Relaxed crystal structures

ZrSi (Pnma), relaxed in PBEsol:
{"group": "Pnma", "cell": {"a": 13.927, "b": 3.756, "c": 5.28}, "sites": [["Zr", "4c", 0.2132, 0.25, 0.4991], ["Zr", "4c", 0.9628, 0.25, 0.7468], ["Si", "4c", 0.1453, 0.25, 0.0129], ["Si", "4c", 0.896, 0.25, 0.262]]}
